Relaxed point defects in In2Se5 (C2/m)

Each is one defect in a periodic cell, named by the atoms that it adds and removes. Nearby atoms may have rearranged, and its site needn't be the most stable one. Unless it was free, the lattice is the bulk crystal's, which may come from another functional.

Cd in place of one In atom (CdIn15Se40, charge -1), loosely relaxed in r2SCAN+rVV10:
56
Lattice="5.1401 -7.8691 -7.621 -5.1401 -7.8691 7.621 -12.6836 0 -0.0547" pbc="T T T"
Se -2.966 -8.022 -6.946
Se -5.436 -9.853 -4.768
Se -5.472 -5.889 -4.788
In -8.085 -9.772 -4.667
In -1.864 -7.86 -4.676
Se 0.831 -7.875 -4.737
In -8.118 -5.949 -4.663
Se -8.434 -11.798 -2.972
In -5.74 -11.744 -3.037
In 0.586 -9.809 -2.998
Se -8.523 -7.88 -2.969
Cd -5.661 -7.84 -2.969
Se -2.111 -5.898 -2.964
In 0.582 -5.912 -3.001
In -5.751 -3.981 -3.04
Se -8.446 -3.946 -2.977
Se -2.111 -9.845 -2.948
Se -10.964 -13.867 -0.784
Se -4.605 -11.918 -0.773
Se -10.956 -9.942 -0.798
Se -10.965 -6.005 -0.796
Se -4.595 -4.069 -0.779
Se -10.947 -2.076 -0.775
Se -4.576 -7.927 -0.632
Se -0.046 -15.443 0.003
Se -6.35 -13.458 -0.034
Se -0.005 -11.519 -0.01
Se -6.307 -9.481 0.001
Se -0.03 -7.579 0.007
Se -6.301 -5.656 -0.026
Se -0.007 -3.641 -0.007
Se -6.352 -1.708 -0.037
Se -8.114 -11.951 0.7
Se -1.752 -9.937 0.735
Se -8.099 -7.961 0.71
Se -8.095 -4.048 0.684
Se -1.763 -13.87 0.755
Se -1.76 -6.011 0.751
Se -1.737 -2.071 0.762
In -6.941 -11.783 2.932
Se -4.25 -11.804 2.927
In -13.272 -9.845 2.93
Se -10.587 -9.843 2.906
Se -4.258 -7.868 2.94
In -13.269 -5.869 2.937
Se -10.587 -5.912 2.901
In -6.956 -3.914 2.929
Se -4.26 -3.935 2.921
In -6.954 -7.856 2.958
Se -13.584 -7.874 4.631
In -10.889 -7.86 4.616
In -4.568 -5.882 4.643
Se -7.242 -9.846 4.671
In -4.554 -9.823 4.653
Se -7.253 -5.891 4.665
Se -9.736 -8.004 6.858

Cd in place of one In atom (CdIn15Se40, charge +1), loosely relaxed in r2SCAN+rVV10:
56
Lattice="5.1401 -7.8691 -7.621 -5.1401 -7.8691 7.621 -12.6836 0 -0.0547" pbc="T T T"
Se 5.014 -7.771 -7.483
Se -3.101 -8.138 -6.854
Se 0.768 -7.874 -4.81
In -8.179 -5.767 -4.776
In -1.899 -7.922 -4.619
Se -5.571 -6.031 -4.488
In -8.03 -9.6 -4.401
Se -5.298 -9.497 -3.99
In -5.7 -3.778 -3.229
In 0.716 -9.836 -3.081
In -5.721 -11.929 -2.989
Se -8.373 -11.788 -2.984
Se -8.949 -7.629 -3.008
In 0.549 -6.001 -2.987
Se -8.387 -3.789 -3.025
Se -1.962 -9.965 -2.937
Se -2.149 -5.992 -2.877
Cd -6.666 -6.876 -2.023
Se -4.839 -8.76 -1.736
Se -4.384 -3.691 -1.001
Se -10.904 -13.681 -0.782
Se -10.911 -9.933 -0.831
Se -11.022 -5.864 -0.775
Se -4.684 -12.139 -0.677
Se -10.865 -2.165 -0.716
Se -12.451 -11.722 -0.205
Se -6.52 -9.935 -0.167
Se -12.482 -3.873 -0.079
Se -6.431 -1.605 -0.083
Se -0.243 -7.819 0.036
Se -5.788 -5.345 -0.023
Se -6.483 -13.586 0.052
Se -1.747 -13.897 0.644
Se -1.755 -9.827 0.634
Se -7.946 -8.079 0.559
Se -7.844 -4.311 0.632
Se -1.837 -6.072 0.666
Se -8.133 -11.906 0.862
Se -1.547 -1.865 0.956
Se -10.579 -9.692 2.715
In -13.295 -9.729 2.828
In -13.294 -5.784 2.808
Se -10.573 -5.832 2.752
Se -4.175 -7.967 2.942
In -6.845 -7.928 2.865
Se -4.123 -4.01 2.904
Se -4.275 -11.839 2.981
In -6.807 -3.983 2.955
In -6.946 -11.85 3.111
In -10.895 -7.786 4.495
Se -13.565 -7.768 4.553
Se -7.194 -5.995 4.604
In -4.486 -5.974 4.638
In -4.518 -9.87 4.721
Se -7.223 -9.806 4.719
Se -9.888 -7.88 6.834

Cd in place of one In atom (CdIn15Se40, atomic moments summing to 0.7 μB), relaxed in r2SCAN+rVV10:
56
Lattice="5.1401 -7.8691 -7.621 -5.1401 -7.8691 7.621 -12.6836 0 -0.0547" pbc="T T T"
Se -2.972 -8.01 -6.939
Se -5.436 -9.83 -4.752
Se -5.448 -5.888 -4.758
In -8.098 -9.777 -4.693
In -1.86 -7.85 -4.671
Se 0.833 -7.87 -4.731
In -8.112 -5.928 -4.671
In -5.756 -11.752 -3.056
In -5.744 -3.941 -3.052
Se -8.446 -11.794 -2.985
In 0.577 -9.803 -2.993
Se -8.525 -7.88 -2.983
Cd -5.748 -7.838 -2.989
In 0.579 -5.9 -3
Se -8.432 -3.936 -2.975
Se -2.123 -9.838 -2.947
Se -2.116 -5.897 -2.947
Se -10.953 -13.893 -0.761
Se -4.607 -11.921 -0.787
Se -10.959 -9.954 -0.792
Se -10.969 -6.034 -0.787
Se -4.593 -4.06 -0.778
Se -10.951 -2.125 -0.751
Se -4.549 -7.934 -0.675
Se -0.017 -15.447 0.012
Se -6.344 -13.442 -0.044
Se -12.685 -11.519 -0.045
Se -6.251 -9.45 -0.018
Se -0.014 -7.592 0.003
Se -6.292 -5.626 -0.035
Se -0.037 -3.663 -0.007
Se -6.361 -1.668 -0.034
Se -1.747 -13.891 0.748
Se -8.086 -11.921 0.671
Se -1.757 -9.973 0.725
Se -8.05 -7.979 0.696
Se -1.768 -6.052 0.733
Se -8.084 -4.113 0.688
Se -1.756 -2.109 0.746
In -6.957 -11.792 2.944
Se -4.265 -11.788 2.927
In -13.28 -9.829 2.927
Se -10.586 -9.815 2.891
In -13.283 -5.875 2.928
Se -10.592 -5.91 2.887
In -6.953 -3.911 2.945
Se -4.263 -3.936 2.929
Se -4.244 -7.866 2.963
In -6.927 -7.846 2.987
Se -13.592 -7.87 4.638
In -10.902 -7.844 4.617
Se -7.256 -9.847 4.673
In -4.559 -9.829 4.675
Se -7.264 -5.889 4.679
In -4.564 -5.87 4.668
Se -9.745 -8.009 6.864

One interstitial H atom (HIn16Se40, charge +1), loosely relaxed in r2SCAN+rVV10:
57
Lattice="5.1401 -7.8691 -7.621 -5.1401 -7.8691 7.621 -12.6836 0 -0.0547" pbc="T T T"
Se -2.954 -7.948 -6.955
H -3.82 -9.023 -6.409
Se -5.489 -9.86 -4.77
Se -5.453 -5.904 -4.797
In -8.186 -9.878 -4.713
Se 0.918 -7.857 -4.713
In -1.732 -7.837 -4.699
In -8.154 -5.939 -4.718
In -5.765 -11.826 -3.081
In -5.745 -7.852 -3.083
In -5.754 -3.948 -3.082
Se -8.436 -11.835 -2.995
In 0.599 -9.854 -2.992
Se -2.11 -9.81 -3.002
Se -8.426 -7.889 -2.994
Se -2.112 -5.884 -3
In 0.595 -5.895 -2.992
Se -8.428 -3.955 -2.997
Se -10.963 -13.674 -0.782
Se -4.572 -11.846 -0.824
Se -10.952 -9.717 -0.794
Se -4.545 -7.91 -0.846
Se -10.976 -5.811 -0.787
Se -4.599 -3.92 -0.797
Se -10.954 -1.874 -0.822
Se -6.32 -13.238 -0.052
Se -6.266 -9.439 -0.078
Se -6.122 -1.933 -0.149
Se -0.048 -12.127 -0.01
Se -0.017 -8.178 -0.031
Se -6.378 -5.681 -0.033
Se -0.055 -4.251 -0.007
Se 0.004 -0.32 -0.032
Se -7.999 -7.855 0.648
Se -1.771 -13.686 0.716
Se -8.064 -11.756 0.686
Se -1.755 -9.754 0.706
Se -1.783 -5.798 0.719
Se -8.07 -4.102 0.686
Se -1.746 -1.88 0.697
Se -4.243 -11.801 2.89
In -13.27 -9.882 2.888
Se -10.572 -9.841 2.856
Se -4.227 -7.84 2.882
In -13.29 -5.961 2.899
Se -10.593 -5.937 2.856
In -6.92 -3.92 2.944
Se -4.237 -3.929 2.91
In -6.927 -11.733 2.961
In -6.909 -7.822 2.959
In -4.513 -9.832 4.586
Se -13.576 -7.908 4.618
In -10.888 -7.877 4.594
In -4.533 -5.914 4.631
Se -7.211 -9.79 4.667
Se -7.236 -5.882 4.67
Se -9.727 -8.045 6.837

One interstitial H atom (HIn16Se40, charge -1), relaxed in r2SCAN+rVV10:
57
Lattice="5.1401 -7.8691 -7.621 -5.1401 -7.8691 7.621 -12.6836 0 -0.0547" pbc="T T T"
Se -2.961 -7.959 -6.811
H 2.136 -8.838 -5.98
In -8.062 -9.992 -4.954
Se -5.387 -9.98 -4.841
Se -5.513 -5.986 -4.771
In -8.226 -6.015 -4.673
In -1.776 -7.703 -4.564
Se 0.83 -7.58 -4.381
Se -8.426 -11.915 -3.146
In -5.75 -11.907 -3.082
Se -8.406 -8.115 -3.111
In -5.746 -7.999 -3.113
Se -8.476 -4.05 -2.954
In -5.786 -4.045 -3.006
Se -2.131 -9.767 -2.92
In 0.575 -9.674 -2.893
Se -2.242 -5.779 -2.876
In 0.46 -5.469 -2.407
Se -10.945 -1.972 -0.89
Se -11.024 -13.996 -0.781
Se -4.614 -11.972 -0.817
Se -10.937 -10.227 -0.762
Se -4.636 -8.003 -0.83
Se -10.608 -6.622 -0.826
Se -4.68 -4.062 -0.726
Se 0.154 -3.739 -0.296
Se -12.517 -7.845 -0.094
Se -0.126 -15.53 -0.023
Se -6.36 -13.49 -0.031
Se -0.075 -11.72 0.003
Se -6.319 -9.583 -0.042
Se -6.419 -5.613 -0.007
Se -6.405 -1.658 0.029
Se -1.572 -6.119 0.549
Se -8.087 -11.944 0.73
Se -1.805 -10.119 0.728
Se -8.107 -8.089 0.672
Se -8.159 -4.088 0.75
Se -1.843 -13.91 0.753
Se -2.172 -1.908 0.814
Se -4.268 -7.728 2.835
In -13.22 -6.018 2.779
Se -10.53 -6.032 2.849
In -13.323 -9.959 2.905
Se -10.627 -9.966 2.887
In -6.965 -7.752 2.904
In -6.941 -11.732 2.989
In -6.944 -3.804 2.96
Se -4.269 -3.814 2.968
Se -4.271 -11.802 3.07
Se -7.252 -9.724 4.642
In -4.571 -9.655 4.56
In -10.921 -7.958 4.57
Se -13.603 -7.942 4.56
In -4.579 -5.793 4.631
Se -7.264 -5.834 4.651
Se -9.809 -8.012 6.844

One interstitial H atom (HIn16Se40, charge -3), loosely relaxed in r2SCAN+rVV10:
57
Lattice="5.1401 -7.8691 -7.621 -5.1401 -7.8691 7.621 -12.6836 0 -0.0547" pbc="T T T"
Se -2.737 -8.038 -7.148
In -7.91 -9.382 -5.344
In -1.67 -8.102 -4.871
Se -5.242 -9.598 -4.837
Se 1.008 -8.064 -4.812
In -7.961 -5.589 -4.776
Se -5.311 -5.622 -4.697
Se -8.503 -11.336 -3.41
Se -8.382 -7.716 -3.315
Se -2.034 -6.085 -3.204
In -5.895 -11.461 -3.126
In -5.691 -7.66 -3.074
In 0.638 -6.099 -3.124
In 0.679 -10.033 -3.044
Se -2.03 -9.91 -2.988
Se -8.424 -3.788 -2.961
In -5.696 -3.641 -2.911
Se -10.473 -13.265 -0.996
Se -10.779 -9.55 -0.942
Se -10.954 -5.935 -0.898
Se -5.022 -11.636 -0.766
Se -4.733 -7.921 -0.784
Se -4.514 -4.315 -0.791
Se -11.127 -2.186 -0.787
Se -6.541 -13.711 -0.247
Se -12.167 -11.76 -0.229
Se -0.011 -4.232 -0.102
Se -5.92 -1.998 -0.128
Se -0.022 -15.703 0.032
Se -0.037 -7.998 0.001
Se -6.421 -5.919 0.007
Se -6.794 -9.745 0.067
Se -1.385 -13.632 0.573
Se -1.748 -6.148 0.746
Se -2.066 -2.502 0.658
Se -1.618 -9.819 0.785
Se -8.258 -7.657 0.847
Se -8.063 -4 0.761
Se -8.551 -11.245 0.906
H -2.603 -3.589 1.507
In -6.9 -12.042 2.616
Se -4.183 -11.96 2.801
In -13.264 -9.592 3.027
Se -4.377 -7.982 3.028
In -13.345 -5.727 2.953
In -6.999 -4.13 3.023
In -7.077 -8.032 3.053
Se -10.658 -5.776 3.099
Se -4.35 -4.262 3.061
Se -10.661 -9.402 3.245
Se -7.26 -10.167 4.536
In -4.631 -10.074 4.596
Se -13.81 -7.654 4.691
Se -7.34 -6.052 4.806
In -4.619 -6.2 4.962
In -11.071 -7.374 5.195
Se -9.339 -8.379 6.796

One interstitial H atom (HIn16Se40, charge -2, atomic moments summing to 0.6 μB), loosely relaxed in r2SCAN+rVV10:
57
Lattice="5.1401 -7.8691 -7.621 -5.1401 -7.8691 7.621 -12.6836 0 -0.0547" pbc="T T T"
Se -2.941 -7.949 -6.827
H 2.19 -8.499 -6.068
In -7.935 -10.233 -5.31
Se -5.171 -9.99 -4.732
In -8.287 -6.1 -4.664
Se -5.574 -6.011 -4.741
In -1.81 -7.724 -4.546
Se 0.809 -7.524 -4.37
Se -8.45 -8.291 -3.3
Se -8.422 -11.914 -3.147
In -5.768 -11.899 -3.055
In -5.825 -8.069 -3.107
In 0.667 -9.676 -2.954
Se -8.537 -4.086 -2.959
In -5.84 -4.093 -2.989
Se -2.038 -9.784 -2.898
Se -2.366 -5.788 -2.918
In 0.417 -5.469 -2.402
Se -11.034 -13.901 -0.752
Se -4.641 -11.957 -0.778
Se -10.869 -10.193 -0.804
Se -4.722 -7.893 -0.815
Se -10.469 -6.485 -0.847
Se -11.088 -1.878 -0.759
Se -4.704 -4.057 -0.724
Se -6.304 -13.685 -0.065
Se -12.223 -7.86 -0.15
Se -6.336 -5.854 -0.075
Se 0.022 -3.892 -0.06
Se -0.167 -15.536 -0.038
Se -0.11 -11.714 0.027
Se -6.426 -9.799 0.007
Se -6.478 -1.862 0.062
Se -1.467 -6.028 0.574
Se -1.849 -13.722 0.738
Se -8.071 -11.813 0.708
Se -1.763 -9.976 0.717
Se -8.093 -8.054 0.674
Se -8.081 -3.946 0.717
Se -2.294 -1.652 0.701
In -13.206 -6.051 2.848
In -13.354 -9.985 2.926
Se -10.651 -9.989 2.93
In -6.948 -7.772 2.917
Se -4.254 -7.769 2.915
Se -10.515 -6.047 2.899
Se -4.214 -3.829 2.923
In -6.962 -11.762 2.985
Se -4.307 -11.758 3.03
In -6.899 -3.806 2.95
Se -7.31 -9.74 4.635
In -4.619 -9.715 4.643
Se -13.626 -7.977 4.6
In -10.942 -7.994 4.605
Se -7.241 -5.821 4.63
In -4.546 -5.78 4.636
Se -9.854 -7.851 6.878

One interstitial H atom (HIn16Se40, atomic moments summing to 0.7 μB), loosely relaxed in r2SCAN+rVV10:
57
Lattice="5.1401 -7.8691 -7.621 -5.1401 -7.8691 7.621 -12.6836 0 -0.0547" pbc="T T T"
Se -2.991 -8.018 -6.861
H 2.182 -8.977 -6.149
In -8.094 -9.942 -4.834
Se -5.424 -9.924 -4.774
Se -5.489 -5.984 -4.751
In -8.187 -5.967 -4.685
In -1.846 -7.771 -4.606
Se 0.814 -7.696 -4.57
Se -8.454 -8.021 -3.062
Se -8.443 -11.869 -3.037
In -5.764 -11.858 -3.029
In 0.565 -9.747 -2.981
In -5.778 -7.952 -3.042
In -5.776 -4.013 -3.012
Se -2.122 -9.798 -2.919
Se -2.185 -5.826 -2.894
Se -8.465 -4.025 -2.95
In 0.492 -5.696 -2.736
Se -10.845 -2.02 -0.893
Se -10.983 -13.947 -0.802
Se -4.626 -11.982 -0.764
Se -10.966 -10.059 -0.791
Se -4.662 -8.007 -0.767
Se -10.779 -6.441 -0.789
Se -4.66 -4.089 -0.737
Se -12.244 -3.821 -0.313
Se -0.081 -15.449 -0.009
Se -6.374 -13.497 -0.015
Se -0.032 -11.589 -0.02
Se -6.364 -9.575 -0.021
Se -0.034 -7.762 0.017
Se -6.399 -5.624 -0.012
Se -6.39 -1.673 0.018
Se -1.648 -6.056 0.642
Se -1.805 -13.927 0.732
Se -8.105 -11.948 0.713
Se -1.793 -10.066 0.738
Se -8.137 -8.067 0.697
Se -8.127 -4.094 0.724
Se -2.007 -2.05 0.776
Se -4.271 -7.79 2.847
In -13.318 -9.919 2.938
Se -10.627 -9.927 2.889
In -6.961 -7.789 2.926
In -13.261 -5.957 2.876
Se -10.574 -5.976 2.882
Se -4.28 -3.873 2.92
Se -4.273 -11.799 2.983
In -6.967 -11.735 2.968
In -6.962 -3.859 2.963
In -4.558 -9.723 4.58
Se -13.611 -7.923 4.61
In -10.928 -7.927 4.589
In -4.572 -5.837 4.614
Se -7.236 -9.769 4.67
Se -7.257 -5.863 4.67
Se -9.816 -8.01 6.864

As in place of one Se atom (AsIn16Se39, charge -1), relaxed in r2SCAN+rVV10:
56
Lattice="5.1401 -7.8691 -7.621 -5.1401 -7.8691 7.621 -12.6836 0 -0.0547" pbc="T T T"
Se -3.015 -7.737 -6.857
In -8.092 -9.739 -4.873
Se -5.391 -9.758 -4.785
In -8.053 -5.841 -4.76
In -1.764 -8.015 -4.665
Se 0.911 -8.017 -4.684
Se -5.377 -5.807 -4.706
In -5.755 -11.735 -3.075
Se -8.427 -11.641 -3.076
Se -8.399 -7.815 -3.07
In -5.716 -7.832 -3.038
Se -2.062 -5.985 -2.976
In 0.628 -6.021 -3.013
Se -8.421 -3.902 -2.996
In -5.736 -3.876 -2.968
In 0.602 -10.02 -2.925
Se -2.1 -9.917 -2.918
Se -10.846 -1.92 -0.903
Se -4.631 -11.685 -0.801
Se -4.583 -7.711 -0.776
Se -10.931 -5.761 -0.812
Se -10.715 -13.301 -0.746
Se -10.958 -9.564 -0.744
Se -4.606 -3.749 -0.702
Se 0.039 -4.107 -0.079
As -12.46 -0.154 -0.137
Se -6.427 -14.078 0.003
Se -12.596 -11.926 -0.043
Se -6.336 -10.118 -0.038
Se -0.062 -8.017 0.014
Se -6.344 -6.192 -0.02
Se -6.399 -2.284 0.048
Se -1.643 -1.722 0.529
Se -1.638 -13.583 0.668
Se -8.122 -11.608 0.694
Se -8.092 -7.743 0.681
Se -1.759 -5.656 0.674
Se -1.785 -9.602 0.755
Se -8.088 -3.872 0.796
Se -4.241 -11.923 2.846
Se -10.656 -5.847 2.849
In -6.926 -11.924 2.907
In -13.295 -9.782 2.938
Se -10.607 -9.76 2.914
In -13.361 -5.823 2.899
In -6.978 -7.962 2.952
Se -4.309 -7.862 3.02
In -6.882 -4.087 3.03
Se -4.284 -4.249 3.215
In -4.533 -9.978 4.578
Se -7.227 -9.946 4.643
Se -13.62 -7.771 4.634
In -10.932 -7.786 4.611
Se -7.469 -6.018 4.685
In -4.827 -6.403 5.184
Se -9.827 -7.746 6.896

As in place of one Se atom (AsIn16Se39, charge +1), loosely relaxed in r2SCAN+rVV10:
56
Lattice="5.1401 -7.8691 -7.621 -5.1401 -7.8691 7.621 -12.6836 0 -0.0547" pbc="T T T"
As -6.352 -8.24 -7.255
Se -2.982 -7.791 -6.901
In -8.049 -9.785 -4.755
In -1.824 -7.958 -4.661
Se 0.88 -7.941 -4.734
In -8.156 -5.916 -4.715
Se -5.451 -5.89 -4.712
Se -5.353 -9.868 -4.593
Se -8.523 -11.728 -3.074
In 0.552 -5.952 -3.074
In 0.591 -9.877 -2.955
Se -8.429 -7.856 -2.981
In -5.737 -7.856 -2.961
Se -2.125 -5.952 -2.961
Se -8.448 -3.939 -3.002
In -5.753 -3.943 -2.983
In -5.822 -11.846 -2.919
Se -2.097 -9.867 -2.901
Se -10.59 -2.029 -1.098
Se -11.071 -13.971 -0.77
Se -10.913 -9.569 -0.776
Se -11.018 -5.856 -0.816
Se -4.664 -11.719 -0.679
Se -4.607 -7.761 -0.704
Se -4.583 -3.768 -0.745
Se -12.58 -7.986 -0.122
Se -6.408 -14.048 -0.012
Se -6.406 -10.115 -0.018
Se -6.359 -6.159 -0.007
Se 0.012 -4.162 -0.049
Se -6.356 -2.248 -0.013
Se -0.367 -11.795 0.142
Se -1.145 -1.208 0.54
Se -8.134 -7.701 0.644
Se -8.176 -11.674 0.682
Se -1.736 -9.785 0.724
Se -1.776 -5.603 0.681
Se -8.081 -3.846 0.728
Se -1.84 -13.553 0.751
In -7.024 -11.877 2.928
Se -4.324 -11.816 2.886
Se -10.614 -9.827 2.899
In -7.019 -7.931 2.9
Se -4.322 -7.899 2.891
In -13.296 -5.879 2.87
Se -10.621 -5.854 2.9
In -13.289 -9.807 2.973
In -6.972 -3.984 3
Se -4.279 -4.011 3.01
In -4.656 -9.879 4.599
In -10.923 -7.861 4.599
Se -13.619 -7.792 4.61
Se -7.312 -9.861 4.651
Se -7.353 -5.976 4.662
In -4.692 -6.01 4.667
Se -9.792 -7.721 6.866

As in place of one Se atom (AsIn16Se39, atomic moments summing to 0.5 μB), relaxed in r2SCAN+rVV10:
56
Lattice="5.1401 -7.8691 -7.621 -5.1401 -7.8691 7.621 -12.6836 0 -0.0547" pbc="T T T"
Se -2.947 -7.749 -6.915
In -8.106 -9.807 -4.705
Se -5.422 -9.783 -4.727
In -1.793 -7.905 -4.664
Se 0.895 -7.873 -4.689
In -8.132 -5.874 -4.667
Se -5.442 -5.872 -4.71
Se -8.436 -11.762 -2.995
In -5.744 -11.778 -3.01
In 0.605 -9.86 -2.963
Se -8.422 -7.841 -2.969
In -5.729 -7.85 -2.983
In 0.592 -5.93 -2.961
Se -8.432 -3.893 -2.962
In -5.74 -3.909 -2.997
Se -2.091 -9.84 -2.934
Se -2.096 -5.911 -2.95
Se -10.934 -13.651 -0.768
Se -4.6 -11.666 -0.756
Se -10.926 -9.699 -0.775
Se -10.93 -5.769 -0.777
Se -10.97 -1.842 -0.799
Se -4.589 -7.742 -0.729
Se -4.588 -3.808 -0.745
As -0.161 -0.298 -0.234
Se -6.348 -14.063 -0.023
Se -12.671 -12.086 -0.045
Se -6.355 -10.121 -0.021
Se -12.677 -8.123 -0.048
Se -6.346 -6.187 -0.015
Se 0.004 -4.187 -0.006
Se -6.34 -2.261 -0.016
Se -8.097 -11.684 0.692
Se -1.733 -9.702 0.727
Se -8.096 -7.741 0.701
Se -1.735 -5.789 0.718
Se -8.083 -3.811 0.717
Se -1.736 -13.631 0.754
Se -1.771 -1.88 0.75
In -6.938 -11.846 2.938
Se -4.244 -11.832 2.911
In -13.272 -9.819 2.925
Se -10.583 -9.803 2.896
Se -4.257 -7.867 2.917
In -13.275 -5.886 2.915
Se -10.584 -5.868 2.902
Se -4.242 -3.94 2.929
In -6.945 -7.894 2.951
In -6.929 -3.958 2.968
In -4.543 -9.875 4.609
In -10.879 -7.852 4.621
Se -13.57 -7.83 4.642
In -4.534 -5.922 4.648
Se -7.242 -9.853 4.654
Se -7.231 -5.916 4.679
Se -9.728 -7.736 6.873

Cu in place of one In atom (CuIn15Se40, charge -2), relaxed in r2SCAN+rVV10:
56
Lattice="5.1401 -7.8691 -7.621 -5.1401 -7.8691 7.621 -12.6836 0 -0.0547" pbc="T T T"
Se -7.567 -7.871 -7.623
Se -2.913 -7.869 -6.987
Se 0.743 -7.874 -4.771
Se -5.449 -5.999 -4.657
Se -5.44 -9.709 -4.639
In -1.95 -7.874 -4.646
In -8.066 -9.688 -4.547
In -8.073 -6.043 -4.542
Cu -5.263 -7.843 -3.178
Se -8.41 -11.807 -2.979
In -5.713 -11.689 -3.013
Se -2.1 -9.873 -2.953
In 0.597 -9.798 -3.011
Se -2.102 -5.869 -2.957
In 0.594 -5.947 -3.013
In -5.714 -4.039 -3.01
Se -8.415 -3.927 -2.971
Se -8.794 -7.87 -2.916
Se -4.71 -7.869 -0.95
Se -11.007 -9.861 -0.776
Se -11.005 -5.889 -0.78
Se -10.979 -13.764 -0.748
Se -4.605 -11.803 -0.735
Se -4.6 -3.933 -0.734
Se -10.98 -1.978 -0.748
Se -6.269 -9.741 -0.128
Se -6.269 -5.984 -0.119
Se -6.35 -13.741 -0.026
Se -12.687 -11.838 -0.029
Se -0.006 -7.875 0.002
Se -12.686 -3.911 -0.033
Se -6.345 -1.989 -0.026
Se -8.026 -7.863 0.583
Se -8.063 -11.876 0.677
Se -1.701 -9.835 0.733
Se -1.703 -5.91 0.726
Se -8.055 -3.865 0.678
Se -1.664 -13.784 0.814
Se -1.658 -1.96 0.813
In -6.886 -7.874 2.844
In -6.904 -11.805 2.902
Se -4.21 -11.803 2.943
In -13.209 -9.877 2.921
Se -10.536 -9.849 2.939
Se -4.2 -7.87 2.933
In -13.207 -5.858 2.912
Se -10.535 -5.88 2.937
In -6.903 -3.938 2.908
Se -4.211 -3.939 2.943
Se -7.228 -9.82 4.602
Se -13.554 -7.865 4.59
In -10.86 -7.865 4.638
Se -7.228 -5.929 4.601
In -4.551 -9.833 4.659
In -4.549 -5.909 4.658
Se -9.728 -7.869 6.884

Cu in place of one In atom (CuIn15Se40), loosely relaxed in r2SCAN+rVV10:
56
Lattice="5.1401 -7.8691 -7.621 -5.1401 -7.8691 7.621 -12.6836 0 -0.0547" pbc="T T T"
Se -3.009 -7.8 -6.89
Se 0.792 -7.938 -4.732
In -8.034 -5.822 -4.717
In -8.146 -9.69 -4.64
In -1.921 -7.947 -4.612
Se -5.429 -5.924 -4.584
Se -5.51 -9.413 -4.31
In -5.694 -3.856 -3.098
Se -8.451 -11.707 -2.983
In -5.752 -11.643 -2.971
In 0.57 -9.908 -2.998
Se -8.601 -7.711 -3
In 0.591 -6.013 -2.985
Se -8.404 -3.806 -3.029
Se -2.119 -9.949 -2.941
Se -2.11 -5.961 -2.885
Cu -6.181 -7.721 -2.673
Se -4.542 -8.008 -0.972
Se -10.917 -13.635 -0.786
Se -10.923 -9.695 -0.83
Se -10.905 -5.734 -0.822
Se -4.596 -3.762 -0.8
Se -10.907 -1.814 -0.786
Se -4.633 -11.79 -0.691
Se -6.269 -6.565 -0.47
Se 0.027 -8.103 -0.055
Se -12.645 -4.156 -0.102
Se -12.669 -0.24 -0.059
Se -6.409 -14.137 0.019
Se 0.019 -12.064 -0.045
Se -6.363 -10.262 0.038
Se -6.363 -2.302 -0.024
Se -8.052 -7.79 0.645
Se -1.703 -13.635 0.717
Se -1.713 -9.676 0.677
Se -1.7 -5.759 0.685
Se -8.062 -3.879 0.666
Se -1.696 -1.832 0.741
Se -8.143 -11.705 0.784
Se -4.264 -11.87 2.927
In -13.236 -9.733 2.882
Se -10.547 -9.672 2.853
In -6.869 -7.937 2.925
Se -4.207 -7.916 2.906
In -13.248 -5.775 2.895
Se -10.554 -5.712 2.901
In -6.94 -4.031 2.925
Se -4.249 -3.984 2.899
In -6.946 -11.907 3.009
In -4.517 -9.92 4.644
Se -13.547 -7.749 4.593
In -10.856 -7.74 4.592
In -4.518 -5.959 4.637
Se -7.216 -9.851 4.655
Se -7.214 -5.978 4.657
Se -9.761 -7.718 6.876

Cu in place of one In atom (CuIn15Se40, charge -3, atomic moments summing to 0.7 μB), loosely relaxed in r2SCAN+rVV10:
56
Lattice="5.1401 -7.8691 -7.621 -5.1401 -7.8691 7.621 -12.6836 0 -0.0547" pbc="T T T"
Se 5.054 -7.889 -7.535
Se -2.897 -7.88 -6.958
Se -5.479 -9.716 -4.659
Se 0.73 -7.865 -4.659
Se -5.471 -6.037 -4.652
In -1.948 -7.861 -4.604
In -8.117 -9.72 -4.518
In -8.108 -6.07 -4.548
Cu -5.288 -7.874 -3.165
Se -8.368 -11.914 -3.067
In -5.711 -11.731 -3.075
In 0.56 -5.897 -2.952
Se -2.137 -5.832 -2.957
In -5.719 -4.063 -3.022
Se -8.41 -3.927 -2.989
Se -2.136 -9.848 -2.896
Se -8.787 -7.881 -2.868
In 0.572 -9.73 -2.818
Se -4.727 -7.877 -0.944
Se -10.899 -13.891 -0.781
Se -4.633 -11.801 -0.772
Se -10.71 -10.212 -0.835
Se -10.968 -1.926 -0.761
Se -11.07 -5.773 -0.731
Se -4.612 -3.94 -0.745
Se -12.438 -11.88 -0.108
Se -6.298 -9.726 -0.141
Se -6.271 -5.952 -0.104
Se -6.343 -13.731 -0.03
Se -0.03 -7.9 -0.002
Se -0.108 -3.892 0.037
Se -6.339 -1.956 -0.014
Se -1.568 -9.854 0.633
Se -8.035 -7.858 0.601
Se -8.066 -11.911 0.682
Se -1.925 -5.566 0.748
Se -8.034 -3.855 0.723
Se -1.681 -13.809 0.83
Se -1.733 -1.864 0.851
In -13.16 -5.925 2.718
In -6.862 -7.843 2.843
In -6.892 -11.781 2.897
Se -4.208 -11.792 2.941
In -13.16 -9.929 2.851
Se -10.486 -9.883 2.932
Se -4.185 -7.856 2.903
Se -10.475 -5.911 2.881
In -6.879 -3.895 2.958
Se -4.227 -3.844 3.026
Se -13.531 -7.88 4.472
Se -7.207 -9.793 4.591
In -10.856 -7.875 4.596
Se -7.187 -5.918 4.619
In -4.493 -5.886 4.645
In -4.516 -9.812 4.66
Se -9.73 -7.874 6.85
